Relaxed structures: P63/mmc Pm(0001) on P63mc AlN(10-10)

8 cells of Pm(0001) on 6 of AlN(10-10), with [1-100] along [1-210]; the film is strained by +1.9% and −2.2% in the plane and +0.3% along its normal. The learned potential PET-MAD placed the film on the substrate, for up to three pairs of terminations. DFT then relaxed up to 6 Å on each side of the interface, with the rest of the substrate held and the rest of the film rigid, and the same atoms of each slab alone.

The interface (Al84N84Pm32), relaxed in r2SCAN+rVV10:
200
Lattice="6.2031 0 0 0 14.9154 0 0 0 43.2" pbc="T T F"
N 3.1 3.088 7.463
N 6.202 3.088 7.463
N 3.1 8.06 7.463
N 6.202 8.06 7.463
N 3.1 13.032 7.463
N 6.202 13.032 7.463
Al 3.099 4.838 7.659
Al 6.2 4.838 7.659
Al 3.099 9.81 7.659
Al 6.2 9.81 7.659
Al 3.099 14.782 7.659
Al 6.2 14.782 7.659
Al 1.55 2.504 8.229
Al 4.652 2.504 8.229
Al 1.55 7.476 8.229
Al 4.652 7.476 8.229
Al 1.55 12.448 8.229
Al 4.652 12.448 8.229
N 1.548 0.605 8.292
N 4.65 0.605 8.292
N 1.548 5.576 8.292
N 4.65 5.576 8.292
N 1.548 10.548 8.292
N 4.65 10.548 8.292
N 1.55 3.065 10.102
N 4.651 3.065 10.102
Al 1.55 4.949 10.138
Al 4.651 4.949 10.138
N 1.55 8.037 10.102
N 4.651 8.037 10.102
Al 1.55 9.921 10.138
Al 4.651 9.921 10.138
N 1.55 13.008 10.102
N 4.651 13.008 10.102
Al 1.55 14.893 10.138
Al 4.651 14.893 10.138
N 3.1 0.586 10.988
N 6.202 0.586 10.988
Al 3.101 2.49 10.985
Al 6.202 2.49 10.985
N 3.1 5.558 10.988
N 6.202 5.558 10.988
Al 3.101 7.461 10.985
Al 6.202 7.461 10.985
N 3.1 10.53 10.988
N 6.202 10.53 10.988
Al 3.101 12.433 10.985
Al 6.202 12.433 10.985
N 0 3.066 12.783
N 3.102 3.066 12.783
Al 0 4.963 12.783
Al 3.102 4.963 12.783
N 0 8.038 12.783
N 3.102 8.038 12.783
Al 0 9.935 12.783
Al 3.102 9.935 12.783
N 0 13.01 12.783
N 3.102 13.01 12.783
Al 0 14.907 12.783
Al 3.102 14.907 12.783
N 1.551 0.58 13.678
N 4.652 0.58 13.678
Al 1.551 2.478 13.678
Al 4.652 2.478 13.678
N 1.551 5.552 13.678
N 4.652 5.552 13.678
Al 1.551 7.449 13.678
Al 4.652 7.449 13.678
N 1.551 10.524 13.678
N 4.652 10.524 13.678
Al 1.551 12.421 13.678
Al 4.652 12.421 13.678
N 1.551 3.066 15.469
N 4.652 3.066 15.469
Al 1.551 4.963 15.469
Al 4.652 4.963 15.469
N 1.551 8.038 15.469
N 4.652 8.038 15.469
Al 1.551 9.935 15.469
Al 4.652 9.935 15.469
N 1.551 13.01 15.469
N 4.652 13.01 15.469
Al 1.551 14.907 15.469
Al 4.652 14.907 15.469
N 0 0.58 16.364
N 3.102 0.58 16.364
Al 0 2.478 16.364
Al 3.102 2.478 16.364
N 0 5.552 16.364
N 3.102 5.552 16.364
Al 0 7.449 16.364
Al 3.102 7.449 16.364
N 0 10.524 16.364
N 3.102 10.524 16.364
Al 0 12.421 16.364
Al 3.102 12.421 16.364
N 0 3.066 18.155
N 3.102 3.066 18.155
Al 0 4.963 18.155
Al 3.102 4.963 18.155
N 0 8.038 18.155
N 3.102 8.038 18.155
Al 0 9.935 18.155
Al 3.102 9.935 18.155
N 0 13.01 18.155
N 3.102 13.01 18.155
Al 0 14.907 18.155
Al 3.102 14.907 18.155
N 1.551 0.58 19.05
N 4.652 0.58 19.05
Al 1.551 2.478 19.05
Al 4.652 2.478 19.05
N 1.551 5.552 19.05
N 4.652 5.552 19.05
Al 1.551 7.449 19.05
Al 4.652 7.449 19.05
N 1.551 10.524 19.05
N 4.652 10.524 19.05
Al 1.551 12.421 19.05
Al 4.652 12.421 19.05
N 1.545 3.063 20.836
N 4.659 3.063 20.836
Al 1.559 4.961 20.836
Al 4.646 4.962 20.837
N 1.552 8.043 20.841
N 4.654 8.043 20.842
Al 1.558 9.939 20.844
Al 4.644 9.939 20.845
N 1.558 13.008 20.85
N 4.643 13.009 20.849
Al 1.546 14.905 20.847
Al 4.655 14.905 20.848
N 3.1 0.593 21.726
Al 0 2.457 21.733
Al 3.102 2.49 21.726
N 3.102 5.525 21.747
N 0.002 5.585 21.685
Al 3.103 7.415 21.716
N -0.001 10.526 21.725
Al 6.202 12.421 21.732
N 6.202 0.563 21.764
Al 0.003 7.477 21.755
N 3.101 10.536 21.756
Al 3.101 12.435 21.782
Al 0.005 4.981 23.43
Al 3.098 0.066 23.52
N 0.001 3.087 23.502
N 3.101 3.06 23.517
N 3.104 7.992 23.482
Al 3.099 9.876 23.529
Al 6.202 9.975 23.518
N 6.199 12.981 23.524
Al 3.104 4.957 23.595
N 0.007 8.07 23.59
N 3.1 13.063 23.6
Al 6.198 14.879 23.581
Al 1.556 2.51 24.437
Al 4.646 2.509 24.431
N 1.518 5.511 24.427
N 4.693 5.513 24.425
Al 1.585 7.389 24.446
Al 4.629 7.393 24.43
N 1.542 0.588 24.499
N 4.651 0.595 24.494
N 1.556 10.483 24.474
N 4.641 10.476 24.475
Al 1.521 12.389 24.476
Al 4.677 12.386 24.481
Pm 6.188 4.813 26.321
Pm 0.003 9.111 26.402
Pm 3.095 14.312 26.393
Pm 3.098 10.564 26.516
Pm 6.2 1.044 26.573
Pm 3.152 6.909 27.164
Pm 3.108 3.125 27.256
Pm 0.01 12.586 27.403
Pm 0.927 6.859 29.672
Pm 4.209 1.168 29.773
Pm 1.019 3.16 29.804
Pm 4.247 5.029 29.835
Pm 4.156 8.835 29.808
Pm 1.1 10.517 29.816
Pm 4.058 12.456 29.816
Pm 1.161 14.45 29.846
Pm 6.198 1.277 32.731
Pm 3.096 3.141 32.731
Pm 6.198 5.005 32.731
Pm 3.096 6.87 32.731
Pm 6.198 8.734 32.731
Pm 3.096 10.599 32.731
Pm 6.198 12.463 32.731
Pm 3.096 14.328 32.731
Pm 2.046 1.283 35.536
Pm 5.148 3.147 35.536
Pm 2.046 5.012 35.536
Pm 5.148 6.876 35.536
Pm 2.046 8.741 35.536
Pm 5.148 10.605 35.536
Pm 2.046 12.469 35.536
Pm 5.148 14.334 35.536

The strained slab of P63/mmc Pm(0001) alone (Pm32), relaxed in r2SCAN+rVV10:
32
Lattice="6.2031 0 0 0 14.9154 0 0 0 22.4" pbc="T T F"
Pm 5.586 1.438 6.933
Pm 2.439 3.331 6.979
Pm 5.54 5.135 6.978
Pm 2.479 7.03 6.968
Pm 5.554 8.896 6.963
Pm 2.475 10.748 6.962
Pm 5.534 12.631 6.986
Pm 2.432 14.438 6.988
Pm 3.485 1.427 9.707
Pm 0.373 3.288 9.746
Pm 0.377 7.018 9.734
Pm 3.477 8.883 9.735
Pm 0.373 14.487 9.745
Pm 3.475 5.162 9.763
Pm 0.372 10.753 9.752
Pm 3.471 12.613 9.77
Pm 0.681 1.43 12.78
Pm 3.782 3.295 12.78
Pm 0.681 5.159 12.78
Pm 3.782 7.024 12.78
Pm 0.681 8.888 12.78
Pm 3.782 10.752 12.78
Pm 0.681 12.617 12.78
Pm 3.782 14.481 12.78
Pm 2.733 1.436 15.585
Pm 5.834 3.301 15.585
Pm 2.733 5.165 15.585
Pm 5.834 7.03 15.585
Pm 2.733 8.894 15.585
Pm 5.834 10.759 15.585
Pm 2.733 12.623 15.585
Pm 5.834 14.487 15.585
